Relaxed structures: Fm-3m Li2O(111) on Cmc21 Mg2PN3(100)

6 cells of Li2O(111) on 2 of Mg2PN3(100), with [1-21] along [010]; the film is strained by +0.8% and −3.2% in the plane and +0.7% along its normal. The learned potential PET-MAD placed the film on the substrate, for up to three pairs of terminations. DFT then relaxed up to 6 Å on each side of the interface, with the rest of the substrate held and the rest of the film rigid, and the same atoms of each slab alone.

The interface (84 Li, 32 Mg, 48 N, 42 O and 16 P atoms), relaxed in r2SCAN+rVV10:
222
Lattice="0 5.6369 0 -9.3732 0 0 0 0 50.4" pbc="T T F"
Mg -6.992 1.897 6.863
Mg -2.306 1.897 6.863
Mg -9.336 3.744 6.864
Mg -4.649 3.744 6.864
N -4.902 1.73 6.967
N -0.215 1.73 6.967
N -7.245 3.909 6.968
N -2.558 3.909 6.968
P -9.27 0.933 8.333
P -4.583 0.933 8.333
P -6.926 4.706 8.335
P -2.24 4.706 8.335
N -7.603 0.615 8.357
N -2.916 0.615 8.357
N -5.26 5.025 8.358
N -0.573 5.025 8.358
N -4.918 1.713 9.723
N -0.231 1.713 9.723
N -7.262 3.925 9.723
N -2.575 3.925 9.723
Mg -4.696 3.761 9.949
Mg -0.009 3.761 9.949
Mg -7.039 1.876 9.951
Mg -2.352 1.876 9.951
Mg -4.694 0.936 11.625
Mg -0.007 0.936 11.625
Mg -7.037 4.701 11.625
Mg -2.35 4.701 11.625
N -7.266 1.11 11.847
N -2.58 1.11 11.847
N -4.923 4.527 11.847
N -0.237 4.527 11.847
P -6.929 1.905 13.21
P -2.243 1.905 13.21
N -5.267 2.199 13.21
N -0.58 2.199 13.21
N -7.61 3.438 13.21
N -2.923 3.438 13.21
P -9.273 3.732 13.21
P -4.586 3.732 13.21
N -7.266 1.11 14.573
N -2.58 1.11 14.573
N -4.923 4.527 14.573
N -0.237 4.527 14.573
Mg -4.694 0.936 14.795
Mg -0.007 0.936 14.795
Mg -7.037 4.701 14.795
Mg -2.35 4.701 14.795
Mg -7.037 1.882 16.474
Mg -2.35 1.882 16.474
Mg -4.694 3.755 16.474
Mg -0.007 3.755 16.474
N -4.923 1.709 16.697
N -0.237 1.709 16.697
N -7.266 3.928 16.697
N -2.58 3.928 16.697
N -7.61 0.62 18.06
N -2.923 0.62 18.06
P -9.273 0.913 18.06
P -4.586 0.913 18.06
P -6.929 4.724 18.06
P -2.243 4.724 18.06
N -5.267 5.017 18.06
N -0.58 5.017 18.06
N -4.923 1.709 19.422
N -0.237 1.709 19.422
N -7.266 3.928 19.422
N -2.58 3.928 19.422
Mg -2.359 1.885 19.637
Mg -4.669 3.746 19.632
Mg -7.034 1.882 19.667
Mg -0.033 3.765 19.651
Mg -9.335 0.946 21.33
Mg -6.96 4.706 21.258
Mg -2.417 4.729 21.343
Mg -4.75 0.971 21.381
N -2.643 1.163 21.518
N -4.873 4.494 21.543
N -0.297 4.579 21.518
N -7.193 1.083 21.64
N -0.574 2.251 22.843
N -7.598 3.492 22.78
P -2.224 1.915 22.873
P -9.262 3.779 22.856
P -6.949 1.965 23.009
N -2.932 3.449 23.01
P -4.6 3.765 22.974
N -5.265 2.215 23.066
N -2.415 1.043 24.218
N -0.109 4.571 24.247
Mg -7.139 4.94 24.198
N -5.015 4.65 24.264
N -7.438 1.323 24.405
Mg -0.219 0.999 24.535
Mg -2.198 4.605 24.541
Mg -4.422 0.943 24.576
Li -2.338 1.995 25.958
Li -4.324 4.42 26.091
Li -0.329 4.531 26.168
Li -8.106 1.979 26.26
Li -5.711 2.026 26.492
O -2.347 3.893 26.506
O -0.621 1.014 26.681
O -4.017 1.067 26.693
Li -6.944 4.734 26.874
Li -2.341 0.06 27.167
O -8.456 3.778 27.243
O -5.473 3.759 27.313
O -6.958 0.959 27.367
Li -0.635 2.763 27.54
Li -3.869 2.837 27.615
Li -8.593 0.14 27.755
Li -5.329 0.095 27.789
Li -7.007 2.799 28.012
Li -2.271 3.869 29.031
Li -3.801 0.999 29.118
Li -0.791 0.983 29.081
Li -8.584 3.84 29.114
Li -6.97 0.931 29.202
Li -5.383 3.814 29.153
O -2.292 0.051 29.708
O -3.803 2.865 29.713
O -0.763 2.863 29.69
O -8.589 0.067 29.79
O -5.363 0.065 29.806
O -6.981 2.882 29.872
Li -8.561 1.939 30.421
Li -5.399 1.935 30.438
Li -2.281 1.965 30.416
Li -3.827 4.753 30.425
Li -0.744 4.76 30.427
Li -6.982 4.73 30.454
Li -8.537 0.075 31.758
Li -5.413 0.075 31.758
Li -2.288 0.075 31.758
Li -6.975 2.894 31.758
Li -3.851 2.894 31.758
Li -0.726 2.894 31.758
O -8.538 1.952 32.423
O -5.413 1.952 32.423
O -2.289 1.952 32.423
O -6.976 4.77 32.423
O -3.851 4.77 32.423
O -0.727 4.77 32.423
Li -6.975 1.01 33.088
Li -3.851 1.01 33.088
Li -0.726 1.01 33.088
Li -8.537 3.828 33.088
Li -5.413 3.828 33.088
Li -2.289 3.828 33.088
Li -8.537 1.954 34.412
Li -5.413 1.954 34.412
Li -2.288 1.954 34.412
Li -6.975 4.773 34.412
Li -3.851 4.773 34.412
Li -0.726 4.773 34.412
O -6.976 1.012 35.078
O -3.851 1.012 35.078
O -0.727 1.012 35.078
O -8.538 3.83 35.078
O -5.413 3.83 35.078
O -2.289 3.83 35.078
Li -8.537 0.07 35.743
Li -5.413 0.07 35.743
Li -2.289 0.07 35.743
Li -6.975 2.889 35.743
Li -3.851 2.889 35.743
Li -0.726 2.889 35.743
Li -6.975 1.015 37.067
Li -3.851 1.015 37.067
Li -0.726 1.015 37.067
Li -8.537 3.833 37.067
Li -5.413 3.833 37.067
Li -2.288 3.833 37.067
O -8.538 0.073 37.732
O -5.413 0.073 37.732
O -2.289 0.073 37.732
O -6.976 2.891 37.732
O -3.851 2.891 37.732
O -0.727 2.891 37.732
Li -8.537 1.949 38.398
Li -5.413 1.949 38.398
Li -2.289 1.949 38.398
Li -6.975 4.768 38.398
Li -3.851 4.768 38.398
Li -0.726 4.768 38.398
Li -8.537 0.085 39.704
Li -5.412 0.085 39.704
Li -2.288 0.085 39.704
Li -6.974 2.904 39.704
Li -3.85 2.904 39.704
Li -0.726 2.904 39.704
O -8.534 1.964 40.356
O -5.41 1.964 40.356
O -2.285 1.964 40.356
O -6.972 4.782 40.356
O -3.847 4.782 40.356
O -0.723 4.782 40.356
Li -6.974 1.026 41.02
Li -3.85 1.026 41.02
Li -0.726 1.026 41.02
Li -8.537 3.845 41.02
Li -5.412 3.845 41.02
Li -2.288 3.845 41.02
Li -8.534 1.982 42.336
Li -5.41 1.982 42.336
Li -2.285 1.982 42.336
Li -6.972 4.801 42.336
Li -3.848 4.801 42.336
Li -0.723 4.801 42.336
O -6.972 1.043 42.999
O -3.848 1.043 42.999
O -0.723 1.043 42.999
O -8.534 3.862 42.999
O -5.41 3.862 42.999
O -2.286 3.862 42.999
Li -8.535 0.116 43.636
Li -5.411 0.116 43.636
Li -2.286 0.116 43.636
Li -6.973 2.934 43.636
Li -3.848 2.934 43.636
Li -0.724 2.934 43.636

The strained slab of Fm-3m Li2O(111) alone (84 Li and 42 O atoms), relaxed in r2SCAN+rVV10:
126
Lattice="0 5.6369 0 -9.3732 0 0 0 0 30.24" pbc="T T F"
Li -8.535 1.907 6.535
Li -5.411 1.907 6.535
Li -2.287 1.907 6.535
Li -6.973 4.725 6.535
Li -3.849 4.725 6.535
Li -0.724 4.725 6.535
O -6.973 0.979 7.17
O -3.849 0.979 7.17
O -0.724 0.979 7.17
O -8.535 3.797 7.17
O -5.411 3.797 7.17
O -2.286 3.797 7.17
Li -8.535 0.041 7.84
Li -5.411 0.041 7.84
Li -2.286 0.041 7.84
Li -6.973 2.859 7.84
Li -3.849 2.859 7.84
Li -0.724 2.859 7.84
Li -6.973 0.996 9.16
Li -3.849 0.996 9.16
Li -0.724 0.996 9.16
Li -8.535 3.814 9.16
Li -5.411 3.814 9.16
Li -2.286 3.814 9.16
O -8.535 0.058 9.823
O -5.411 0.058 9.823
O -2.286 0.058 9.823
O -6.973 2.876 9.823
O -3.849 2.876 9.823
O -0.724 2.876 9.823
Li -8.535 1.938 10.487
Li -5.411 1.938 10.487
Li -2.287 1.938 10.487
Li -6.973 4.756 10.487
Li -3.849 4.756 10.487
Li -0.724 4.756 10.487
Li -8.535 0.075 11.8
Li -5.411 0.075 11.8
Li -2.286 0.075 11.8
Li -6.973 2.894 11.8
Li -3.848 2.894 11.8
Li -0.724 2.894 11.8
O -8.535 1.952 12.465
O -5.411 1.952 12.465
O -2.287 1.952 12.465
O -6.973 4.77 12.465
O -3.849 4.77 12.465
O -0.724 4.77 12.465
Li -6.973 1.01 13.131
Li -3.849 1.01 13.131
Li -0.724 1.01 13.131
Li -8.535 3.828 13.131
Li -5.411 3.828 13.131
Li -2.286 3.828 13.131
Li -8.535 1.954 14.455
Li -5.411 1.954 14.455
Li -2.286 1.954 14.455
Li -6.973 4.773 14.455
Li -3.848 4.773 14.455
Li -0.724 4.773 14.455
O -6.973 1.012 15.12
O -3.849 1.012 15.12
O -0.724 1.012 15.12
O -8.535 3.83 15.12
O -5.411 3.83 15.12
O -2.287 3.83 15.12
Li -8.535 0.07 15.786
Li -5.411 0.07 15.786
Li -2.286 0.07 15.786
Li -6.973 2.889 15.786
Li -3.849 2.889 15.786
Li -0.724 2.889 15.786
Li -6.973 1.015 17.109
Li -3.848 1.015 17.109
Li -0.724 1.015 17.109
Li -8.535 3.833 17.109
Li -5.411 3.833 17.109
Li -2.286 3.833 17.109
O -8.535 0.073 17.775
O -5.411 0.073 17.775
O -2.287 0.073 17.775
O -6.973 2.891 17.775
O -3.849 2.891 17.775
O -0.724 2.891 17.775
Li -8.535 1.949 18.44
Li -5.411 1.949 18.44
Li -2.286 1.949 18.44
Li -6.973 4.768 18.44
Li -3.849 4.768 18.44
Li -0.724 4.768 18.44
Li -8.534 0.085 19.747
Li -5.41 0.085 19.747
Li -2.285 0.085 19.747
Li -6.972 2.904 19.747
Li -3.848 2.904 19.747
Li -0.723 2.904 19.747
O -8.532 1.964 20.398
O -5.407 1.964 20.398
O -2.283 1.964 20.398
O -6.97 4.782 20.398
O -3.845 4.782 20.398
O -0.721 4.782 20.398
Li -6.972 1.026 21.063
Li -3.848 1.026 21.063
Li -0.723 1.026 21.063
Li -8.534 3.845 21.063
Li -5.41 3.845 21.063
Li -2.286 3.845 21.063
Li -8.532 1.982 22.378
Li -5.407 1.982 22.378
Li -2.283 1.982 22.378
Li -6.97 4.801 22.378
Li -3.845 4.801 22.378
Li -0.721 4.801 22.378
O -6.97 1.043 23.041
O -3.846 1.043 23.041
O -0.721 1.043 23.041
O -8.532 3.862 23.041
O -5.408 3.862 23.041
O -2.283 3.862 23.041
Li -8.533 0.116 23.679
Li -5.408 0.116 23.679
Li -2.284 0.116 23.679
Li -6.971 2.934 23.679
Li -3.846 2.934 23.679
Li -0.722 2.934 23.679
